Relaxed surfaces of Sc2GaGe (Amm2)

Miller indices refer to the conventional cell with roughly a = 3.8 Å, b = 4.1 Å, c = 10.1 Å. A slab's termination, or an adsorbate's site, needn't be the most stable one. Unless it was free, the lattice is the bulk crystal's, which may come from another functional.

A (001) slab (3 Ga, 3 Ge and 6 Sc atoms), relaxed in r2SCAN with the first 4 atoms held:
12
Lattice="3.8009 0 0 0 4.0492 0 0 0 27.7873" pbc="T T F"
Sc 0 2.025 12.502
Ge 1.9 0 13.05
Ga 0 0 14.75
Sc 1.9 2.025 15.285
Sc 0 0 7.586
Ge 1.9 2.025 7.9
Ga 0 2.025 9.692
Sc 1.9 0 10.248
Sc 0 0 17.547
Ge 1.9 2.025 18.121
Ga 0 2.025 19.886
Sc 1.9 0 20.202

A (111) slab (6 Ga, 6 Ge and 12 Sc atoms), relaxed in r2SCAN with the first 8 atoms held:
24
Lattice="5.4426 0 0 1.5063 5.3455 0 0 0 29.1497" pbc="T T F"
Ga 1.321 3.499 12.795
Sc 1.065 0.687 12.937
Sc 3.924 2.766 13.537
Ge 5.186 5.295 13.682
Ga 5.257 0.857 15.468
Sc 1.065 3.389 15.609
Sc 2.418 0.123 16.21
Ge 3.68 2.653 16.354
Ga 2.729 3.26 7.426
Sc 2.542 0.527 7.702
Sc 5.415 2.735 8.232
Ge 6.748 5.222 8.206
Ga 1.281 0.783 10.143
Sc 2.574 3.338 10.281
Sc 3.931 0.099 10.856
Ge 5.185 2.624 11.008
Ga 5.253 3.531 18.142
Sc 4.991 0.725 18.298
Sc 2.419 2.829 18.863
Ge 2.214 0.029 19.011
Sc 5.008 3.395 20.939
Ga 3.696 0.9 20.967
Sc 0.96 0.22 21.434
Ge 2.224 2.842 21.691

A (110) slab (8 Ga, 8 Ge and 16 Sc atoms), relaxed in r2SCAN:
32
Lattice="5.5537 0 0 0 10.104 0 0 0 24.5995" pbc="T T F"
Ga 5.346 2.868 7.465
Ge 2.624 9.542 7.454
Sc 5.502 0.065 7.571
Sc 2.664 2.203 7.571
Ga 4.121 7.881 8.65
Ge 1.313 4.492 8.7
Sc 1.347 7.367 8.847
Sc 4.104 5.035 8.897
Sc 2.625 0.026 10.236
Ge 5.355 9.543 10.246
Sc 5.417 2.269 10.267
Ga 2.588 2.846 10.275
Ge 3.925 4.538 11.614
Sc 1.148 5.066 11.595
Sc 3.92 7.338 11.566
Ga 1.146 7.854 11.593
Sc 5.18 0.014 13.005
Sc 2.408 2.286 13.034
Ga 5.182 2.802 13.006
Ge 2.403 9.59 12.986
Sc 0.911 7.321 14.332
Ga 3.74 7.898 14.325
Ge 0.973 4.491 14.353
Sc 3.703 5.078 14.364
Sc 2.224 10.087 15.702
Sc 4.981 2.315 15.752
Ga 2.207 2.829 15.95
Ge 5.015 9.544 15.899
Sc 0.826 5.117 17.029
Sc 3.664 7.255 17.028
Ge 3.704 4.49 17.146
Ga 0.982 7.92 17.135
